Relaxed crystal structures

Ag2BiSnO6 (C2), relaxed in r2SCAN:
{"group": "C2", "cell": {"a": 5.779, "b": 9.606, "c": 5.909, "beta": 113.47}, "sites": [["Ag", "2a", 0, 0, 0], ["Sn", "2a", 0, 0.3282, 0], ["Bi", "2a", 0, 0.6608, 0], ["Ag", "2b", 0, 0.8498, 0.5], ["O", "4c", 0.2593, 0.1792, 0.2083], ["O", "4c", 0.2058, 0.4895, 0.218], ["O", "4c", 0.7564, 0.3199, 0.1925]]}

NaAgBiSnO6 (C2), relaxed in r2SCAN:
{"group": "C2", "cell": {"a": 5.661, "b": 9.694, "c": 5.884, "beta": 114.92}, "sites": [["Na", "2a", 0, 0, 0], ["Sn", "2a", 0, 0.328, 0], ["Bi", "2a", 0, 0.6655, 0], ["Ag", "2b", 0, 0.8517, 0.5], ["O", "4c", 0.2847, 0.1912, 0.2298], ["O", "4c", 0.2304, 0.4893, 0.206], ["O", "4c", 0.7755, 0.3113, 0.2035]]}

EuYBiAuO6 (P1), relaxed in r2SCAN:
{"group": "P1", "cell": {"a": 3.743, "b": 5.593, "c": 7.051, "alpha": 89.08, "beta": 102.22, "gamma": 89.45}, "sites": [["Y", "1a", 0, 0, 0], ["Au", "1a", 0.0008, 0.0229, 0.4762], ["Eu", "1a", 0.6014, 0.4949, 0.2594], ["Bi", "1a", 0.3854, 0.5346, 0.7335], ["O", "1a", 0.1081, 0.2367, 0.2671], ["O", "1a", 0.9012, 0.82, 0.6948], ["O", "1a", 0.119, 0.7474, 0.3169], ["O", "1a", 0.8582, 0.3159, 0.6015], ["O", "1a", 0.4732, 0.2611, 0.963], ["O", "1a", 0.5038, 0.7571, 0.0005]]}

EuYBiAuO6 (P-1), relaxed in r2SCAN:
{"group": "P-1", "cell": {"a": 3.756, "b": 5.573, "c": 14.062, "alpha": 90.28, "beta": 95.78, "gamma": 89.5}, "sites": [["Au", "1a", 0, 0, 0], ["Au", "1b", 0, 0, 0.5], ["Y", "2i", 0.1144, 1.0076, 0.2454], ["Eu", "2i", 0.6684, 0.4721, 0.3887], ["Bi", "2i", 0.5712, 0.5068, 0.1301], ["O", "2i", 0.1672, 0.1956, 0.3941], ["O", "2i", 0.1892, 0.6932, 0.447], ["O", "2i", 1.0579, 0.7686, 0.1082], ["O", "2i", 1.0601, 0.241, 0.1054], ["O", "2i", 0.6094, 0.2549, 0.2481], ["O", "2i", 0.6219, 0.7453, 0.2604]]}

SrCeBiAuO6 (Pm), relaxed in r2SCAN:
{"group": "Pm", "cell": {"a": 3.955, "b": 5.657, "c": 6.798, "beta": 102.28}, "sites": [["Sr", "1a", 0, 0, 0], ["Ce", "1b", 0.3918, 0.5, 0.7097], ["Bi", "1a", 0.7689, 0, 0.4534], ["Au", "1b", 0.3983, 0.5, 0.2028], ["O", "2c", 0.2882, 0.2565, 0.3969], ["O", "2c", 0.5006, 0.2698, 0.0042], ["O", "2c", 0.8811, 0.2573, 0.6955]]}

SrCeBiAuO6 (Pm), relaxed in PBEsol:
{"group": "Pm", "cell": {"a": 3.916, "b": 5.632, "c": 6.773, "beta": 102.22}, "sites": [["Sr", "1a", 0, 0, 0], ["Ce", "1b", 0.3923, 0.5, 0.7136], ["Bi", "1a", 0.7705, 0, 0.4542], ["Au", "1b", 0.3972, 0.5, 0.2062], ["O", "2c", 0.2848, 0.2566, 0.3999], ["O", "2c", 0.503, 0.2691, 0.0087], ["O", "2c", 0.8826, 0.259, 0.6998]]}

CaCeBiAuO6 (Pm), relaxed in r2SCAN:
{"group": "Pm", "cell": {"a": 3.838, "b": 5.582, "c": 6.823, "beta": 101.31}, "sites": [["Ca", "1a", 0, 0, 0], ["Ce", "1b", 0.4042, 0.5, 0.7385], ["Bi", "1a", 0.7878, 0, 0.4701], ["Au", "1b", 0.4059, 0.5, 0.2265], ["O", "2c", 0.3, 0.259, 0.4246], ["O", "2c", 0.5069, 0.2587, 0.0313], ["O", "2c", 0.8955, 0.2525, 0.7234]]}

CaCeBiAuO6 (P2/m), relaxed in PBEsol:
{"group": "P2/m", "cell": {"a": 7.569, "b": 5.545, "c": 6.843, "beta": 99.75}, "sites": [["Ce", "1b", 0, 0.5, 0], ["Ce", "1e", 0.5, 0.5, 0], ["Au", "1f", 0, 0.5, 0.5], ["Au", "1h", 0.5, 0.5, 0.5], ["Ca", "2m", 0.2941, 0, 0.2582], ["Bi", "2m", 0.799, 0, 0.2666], ["O", "4o", 0.0569, 0.258, 0.3056], ["O", "4o", 0.5368, 0.2605, 0.2945], ["O", "4o", 0.2429, 0.2524, 0.9862]]}

SrCeBiAuO6 (P2/m), relaxed in r2SCAN:
{"group": "P2/m", "cell": {"a": 7.867, "b": 5.643, "c": 6.821, "beta": 101.67}, "sites": [["Ce", "1b", 0, 0.5, 0], ["Ce", "1e", 0.5, 0.5, 0], ["Au", "1f", 0, 0.5, 0.5], ["Au", "1h", 0.5, 0.5, 0.5], ["Sr", "2m", 0.3041, 0, 0.2968], ["Bi", "2m", 0.8026, 0, 0.2473], ["O", "4o", 0.0464, 0.2621, 0.3007], ["O", "4o", 0.5586, 0.2643, 0.3054], ["O", "4o", 0.2479, 0.2569, 0.9972]]}

EuYBiAuO6 (P-1), relaxed in r2SCAN:
{"group": "P-1", "cell": {"a": 7.544, "b": 5.59, "c": 6.969, "alpha": 89.26, "beta": 102.12, "gamma": 89.52}, "sites": [["Y", "1c", 0, 0.5, 0], ["Y", "1e", 0.5, 0.5, 0], ["Au", "1g", 0, 0.5, 0.5], ["Au", "1h", 0.5, 0.5, 0.5], ["Eu", "2i", 0.3038, 0.9792, 0.28], ["Bi", "2i", 0.804, 0.9858, 0.2483], ["O", "2i", 0.0597, 0.243, 0.3232], ["O", "2i", 0.0579, 0.7217, 0.2941], ["O", "2i", 0.5489, 0.7087, 0.2856], ["O", "2i", 0.5669, 0.2068, 0.37], ["O", "2i", 0.2571, 0.247, 0.0147], ["O", "2i", 0.2472, 0.7515, 0.9874]]}

CaCeEuYBi2Au2O12 (P1), relaxed in r2SCAN:
{"group": "P1", "cell": {"a": 3.747, "b": 5.605, "c": 14.064, "alpha": 89.97, "beta": 101.56, "gamma": 89.74}, "sites": [["Y", "1a", 1.0042, 0.015, 0.9876], ["Eu", "1a", 0.6169, 0.4787, 0.1347], ["Au", "1a", 0.0057, 0.0035, 0.2454], ["Bi", "1a", 0.3662, 0.527, 0.3669], ["O", "1a", 0.1199, 0.2023, 0.1382], ["O", "1a", 0.1549, 0.7013, 0.187], ["O", "1a", 0.8898, 0.8087, 0.3553], ["O", "1a", 0.846, 0.3048, 0.3025], ["Ce", "1a", 0.991, 0.9985, 0.5119], ["O", "1a", 0.4534, 0.2479, 0.4876], ["O", "1a", 0.4849, 0.7587, 0.5032], ["Ca", "1a", 0.5801, 0.5005, 0.6324], ["Au", "1a", 0.0025, 0.0089, 0.7468], ["Bi", "1a", 0.4059, 0.5167, 0.8729], ["O", "1a", 0.0888, 0.2428, 0.647], ["O", "1a", 0.0956, 0.7612, 0.6529], ["O", "1a", 0.9057, 0.2535, 0.842], ["O", "1a", 0.9103, 0.7787, 0.8474], ["O", "1a", 0.5056, 0.2616, 0.992], ["O", "1a", 0.5212, 0.7539, 0.0043]]}

SrCeEuYBi2Au2O12 (P1), relaxed in r2SCAN:
{"group": "P1", "cell": {"a": 3.823, "b": 5.643, "c": 13.942, "alpha": 90.03, "beta": 102.26, "gamma": 89.79}, "sites": [["Y", "1a", -0.0007, 0.0148, 0.9884], ["Eu", "1a", 0.6153, 0.4826, 0.1362], ["Au", "1a", 0.0053, 0.005, 0.2432], ["Bi", "1a", 0.3651, 0.5272, 0.3663], ["O", "1a", 0.1185, 0.2112, 0.1382], ["O", "1a", 0.1423, 0.7097, 0.1789], ["O", "1a", 0.8889, 0.8019, 0.3507], ["O", "1a", 0.8522, 0.3006, 0.3042], ["Ce", "1a", 0.9924, 1.0035, 0.5063], ["O", "1a", 0.4536, 0.2507, 0.4841], ["O", "1a", 0.4857, 0.7682, 0.498], ["Sr", "1a", 0.5948, 0.5055, 0.6422], ["Au", "1a", 0.0047, 0.0104, 0.7471], ["Bi", "1a", 0.3955, 0.5162, 0.8749], ["O", "1a", 0.0982, 0.2346, 0.646], ["O", "1a", 0.1037, 0.7775, 0.6498], ["O", "1a", 0.9016, 0.253, 0.843], ["O", "1a", 0.904, 0.7751, 0.8456], ["O", "1a", 0.5017, 0.2603, 0.9932], ["O", "1a", 0.5132, 0.7554, 0.0029]]}

CaCeEuYBi2Au2O12 (P1), relaxed in PBEsol:
{"group": "P1", "cell": {"a": 3.761, "b": 5.565, "c": 13.845, "alpha": 89.12, "beta": 101.6, "gamma": 89.71}, "sites": [["Ce", "1a", 0.0005, 0.0029, 0.9972], ["Eu", "1a", 0.6067, 0.4973, 0.1386], ["Au", "1a", -0.0052, 0.0187, 0.2411], ["Bi", "1a", 0.3901, 0.53, 0.3755], ["O", "1a", 0.1121, 0.236, 0.1367], ["O", "1a", 0.1154, 0.7485, 0.157], ["O", "1a", 0.8968, 0.811, 0.3506], ["O", "1a", 0.8569, 0.3139, 0.3036], ["Y", "1a", 1.0029, 0.9925, 0.5143], ["O", "1a", 0.4682, 0.2496, 0.4868], ["O", "1a", 0.4962, 0.7546, 0.5037], ["Ca", "1a", 0.5872, 0.4875, 0.6291], ["Au", "1a", 0.0011, 0.9991, 0.75], ["Bi", "1a", 0.383, 0.5064, 0.8643], ["O", "1a", 0.1025, 0.2335, 0.6515], ["O", "1a", 0.1078, 0.7479, 0.6613], ["O", "1a", 0.8919, 0.2465, 0.845], ["O", "1a", 0.8936, 0.7668, 0.8525], ["O", "1a", 0.4971, 0.2545, 0.9945], ["O", "1a", 0.502, 0.7568, 0.9986]]}

CaCeEuYBi2Au2O12 (P1), relaxed in r2SCAN:
{"group": "P1", "cell": {"a": 3.793, "b": 5.59, "c": 13.899, "alpha": 89.29, "beta": 101.65, "gamma": 89.77}, "sites": [["Ce", "1a", 0.0035, 0.0027, 0.9972], ["Eu", "1a", 0.6107, 0.4975, 0.1401], ["Au", "1a", 0.9973, 0.0182, 0.2412], ["Bi", "1a", 0.3828, 0.53, 0.3756], ["O", "1a", 0.1141, 0.2362, 0.1369], ["O", "1a", 0.1178, 0.7482, 0.1564], ["O", "1a", 0.8931, 0.8106, 0.3493], ["O", "1a", 0.8522, 0.3101, 0.3035], ["Y", "1a", -0.0052, 0.9938, 0.5127], ["O", "1a", 0.4585, 0.252, 0.4858], ["O", "1a", 0.488, 0.7549, 0.5024], ["Ca", "1a", 0.5796, 0.4898, 0.629], ["Au", "1a", 0.0005, 0.9996, 0.75], ["Bi", "1a", 0.3854, 0.5054, 0.8661], ["O", "1a", 0.0935, 0.2344, 0.6513], ["O", "1a", 0.0998, 0.7508, 0.6597], ["O", "1a", 0.899, 0.2463, 0.847], ["O", "1a", 0.9012, 0.7657, 0.8533], ["O", "1a", 0.5003, 0.2561, 0.9949], ["O", "1a", 0.5048, 0.7552, 0.9988]]}
